Relaxed surfaces of Ni11As10Bi3 (R-3m)

Miller indices refer to the conventional cell with roughly a = 3.6 Å, c = 102.8 Å. A slab's termination, or an adsorbate's site, needn't be the most stable one. Unless it was free, the lattice is the bulk crystal's, which may come from another functional.

A (0001) slab (10 As, 3 Bi and 11 Ni atoms), relaxed in r2SCAN with the first 19 atoms held:
24
Lattice="3.6069 0 0 -1.8035 3.1237 0 0 0 45.7569" pbc="T T F"
Ni 1.803 1.041 11.902
As 0 0 13.043
Ni 1.803 1.041 14.36
As 0 2.082 15.591
Ni 1.803 1.041 16.856
As 0 0 18.108
Ni 1.803 1.041 19.363
As 0 2.082 20.611
Ni 1.803 1.041 21.866
As 0 0 23.122
Ni 1.803 1.041 24.37
As 0 2.082 25.618
Ni 1.803 1.041 26.874
As 0 0 28.13
Ni 1.803 1.041 29.377
As 0 2.082 30.632
Ni 1.803 1.041 31.884
As 0 0 33.149
Ni 1.803 1.041 34.38
Bi 0 0 7.482
Bi 0 2.082 10.187
As 0 2.082 35.706
Ni 1.803 1.041 36.825
Bi 0 0 38.487

A (0001) slab with H added as an adsorbate (30 As, 9 Bi, 1 H and 33 Ni atoms), relaxed in r2SCAN with the first 66 atoms held:
73
Lattice="0 6.2474 0 -5.4104 3.1237 0 0 0 45.7569" pbc="T T F"
Bi 0 0 6.019
Bi -1.803 3.124 6.019
Bi -3.607 6.247 6.019
Ni -1.803 1.041 7.682
Ni -3.607 4.165 7.682
Ni 0 4.165 7.682
As -3.607 2.082 8.801
As 0 2.082 8.801
As -1.803 5.206 8.801
Ni -1.803 1.041 10.127
Ni -3.607 4.165 10.127
Ni 0 4.165 10.127
As 0 0 11.358
As -1.803 3.124 11.358
As -3.607 6.247 11.358
Ni -1.803 1.041 12.622
Ni -3.607 4.165 12.622
Ni 0 4.165 12.622
As -3.607 2.082 13.875
As 0 2.082 13.875
As -1.803 5.206 13.875
Ni -1.803 1.041 15.129
Ni -3.607 4.165 15.129
Ni 0 4.165 15.129
As 0 0 16.377
As -1.803 3.124 16.377
As -3.607 6.247 16.377
Ni -1.803 1.041 17.633
Ni -3.607 4.165 17.633
Ni 0 4.165 17.633
As -3.607 2.082 18.889
As 0 2.082 18.889
As -1.803 5.206 18.889
Ni -1.803 1.041 20.137
Ni -3.607 4.165 20.137
Ni 0 4.165 20.137
As 0 0 21.385
As -1.803 3.124 21.385
As -3.607 6.247 21.385
Ni -1.803 1.041 22.641
Ni -3.607 4.165 22.641
Ni 0 4.165 22.641
As -3.607 2.082 23.896
As 0 2.082 23.896
As -1.803 5.206 23.896
Ni -1.803 1.041 25.144
Ni -3.607 4.165 25.144
Ni 0 4.165 25.144
As 0 0 26.399
As -1.803 3.124 26.399
As -3.607 6.247 26.399
Ni -1.803 1.041 27.651
Ni -3.607 4.165 27.651
Ni 0 4.165 27.651
As -3.607 2.082 28.916
As 0 2.082 28.916
As -1.803 5.206 28.916
Ni -1.803 1.041 30.147
Ni -3.607 4.165 30.147
Ni 0 4.165 30.147
As 0 0 31.464
As -1.803 3.124 31.464
As -3.607 6.247 31.464
Ni -1.803 1.041 32.605
Ni -3.607 4.165 32.605
Ni 0 4.165 32.605
Bi -3.575 2.064 34.294
Bi 0 2.119 34.293
Bi -1.835 5.188 34.294
Bi -1.803 3.122 37.114
Bi -3.607 6.246 37.114
Bi 0 0.006 37.6
H 0 0.007 39.413

A (0001) slab with H added as an adsorbate (30 As, 9 Bi, 1 H and 33 Ni atoms), relaxed in r2SCAN with the first 66 atoms held:
73
Lattice="0 6.2474 0 -5.4104 3.1237 0 0 0 45.7569" pbc="T T F"
Bi 0 0 6.019
Bi -1.803 3.124 6.019
Bi -3.607 6.247 6.019
Ni -1.803 1.041 7.682
Ni -3.607 4.165 7.682
Ni 0 4.165 7.682
As -3.607 2.082 8.801
As 0 2.082 8.801
As -1.803 5.206 8.801
Ni -1.803 1.041 10.127
Ni -3.607 4.165 10.127
Ni 0 4.165 10.127
As 0 0 11.358
As -1.803 3.124 11.358
As -3.607 6.247 11.358
Ni -1.803 1.041 12.622
Ni -3.607 4.165 12.622
Ni 0 4.165 12.622
As -3.607 2.082 13.875
As 0 2.082 13.875
As -1.803 5.206 13.875
Ni -1.803 1.041 15.129
Ni -3.607 4.165 15.129
Ni 0 4.165 15.129
As 0 0 16.377
As -1.803 3.124 16.377
As -3.607 6.247 16.377
Ni -1.803 1.041 17.633
Ni -3.607 4.165 17.633
Ni 0 4.165 17.633
As -3.607 2.082 18.889
As 0 2.082 18.889
As -1.803 5.206 18.889
Ni -1.803 1.041 20.137
Ni -3.607 4.165 20.137
Ni 0 4.165 20.137
As 0 0 21.385
As -1.803 3.124 21.385
As -3.607 6.247 21.385
Ni -1.803 1.041 22.641
Ni -3.607 4.165 22.641
Ni 0 4.165 22.641
As -3.607 2.082 23.896
As 0 2.082 23.896
As -1.803 5.206 23.896
Ni -1.803 1.041 25.144
Ni -3.607 4.165 25.144
Ni 0 4.165 25.144
As 0 0 26.399
As -1.803 3.124 26.399
As -3.607 6.247 26.399
Ni -1.803 1.041 27.651
Ni -3.607 4.165 27.651
Ni 0 4.165 27.651
As -3.607 2.082 28.916
As 0 2.082 28.916
As -1.803 5.206 28.916
Ni -1.803 1.041 30.147
Ni -3.607 4.165 30.147
Ni 0 4.165 30.147
As 0 0 31.464
As -1.803 3.124 31.464
As -3.607 6.247 31.464
Ni -1.803 1.041 32.605
Ni -3.607 4.165 32.605
Ni 0 4.165 32.605
H -1.803 1.041 34.122
Bi -3.761 2.172 34.397
Bi -1.803 5.028 34.397
Bi -5.256 5.295 34.397
Bi -5.38 3.106 37.132
Bi -1.803 3.158 37.132
Bi -3.637 6.23 37.132

A (0001) slab (30 As, 9 Bi and 33 Ni atoms), relaxed in r2SCAN with the first 66 atoms held:
72
Lattice="0 6.2474 0 -5.4104 3.1237 0 0 0 45.7569" pbc="T T F"
Bi 0 0 6.019
Bi -1.803 3.124 6.019
Bi -3.607 6.247 6.019
Ni -1.803 1.041 7.682
Ni -3.607 4.165 7.682
Ni 0 4.165 7.682
As -3.607 2.082 8.801
As 0 2.082 8.801
As -1.803 5.206 8.801
Ni -1.803 1.041 10.127
Ni -3.607 4.165 10.127
Ni 0 4.165 10.127
As 0 0 11.358
As -1.803 3.124 11.358
As -3.607 6.247 11.358
Ni -1.803 1.041 12.622
Ni -3.607 4.165 12.622
Ni 0 4.165 12.622
As -3.607 2.082 13.875
As 0 2.082 13.875
As -1.803 5.206 13.875
Ni -1.803 1.041 15.129
Ni -3.607 4.165 15.129
Ni 0 4.165 15.129
As 0 0 16.377
As -1.803 3.124 16.377
As -3.607 6.247 16.377
Ni -1.803 1.041 17.633
Ni -3.607 4.165 17.633
Ni 0 4.165 17.633
As -3.607 2.082 18.889
As 0 2.082 18.889
As -1.803 5.206 18.889
Ni -1.803 1.041 20.137
Ni -3.607 4.165 20.137
Ni 0 4.165 20.137
As 0 0 21.385
As -1.803 3.124 21.385
As -3.607 6.247 21.385
Ni -1.803 1.041 22.641
Ni -3.607 4.165 22.641
Ni 0 4.165 22.641
As -3.607 2.082 23.896
As 0 2.082 23.896
As -1.803 5.206 23.896
Ni -1.803 1.041 25.144
Ni -3.607 4.165 25.144
Ni 0 4.165 25.144
As 0 0 26.399
As -1.803 3.124 26.399
As -3.607 6.247 26.399
Ni -1.803 1.041 27.651
Ni -3.607 4.165 27.651
Ni 0 4.165 27.651
As -3.607 2.082 28.916
As 0 2.082 28.916
As -1.803 5.206 28.916
Ni -1.803 1.041 30.147
Ni -3.607 4.165 30.147
Ni 0 4.165 30.147
As 0 0 31.464
As -1.803 3.124 31.464
As -3.607 6.247 31.464
Ni -1.803 1.041 32.605
Ni -3.607 4.165 32.605
Ni 0 4.165 32.605
Bi -3.608 2.083 34.328
Bi 0 2.082 34.327
Bi -1.803 5.206 34.328
Bi 0 0.028 37.037
Bi -1.814 3.109 37.033
Bi -3.596 6.233 37.033
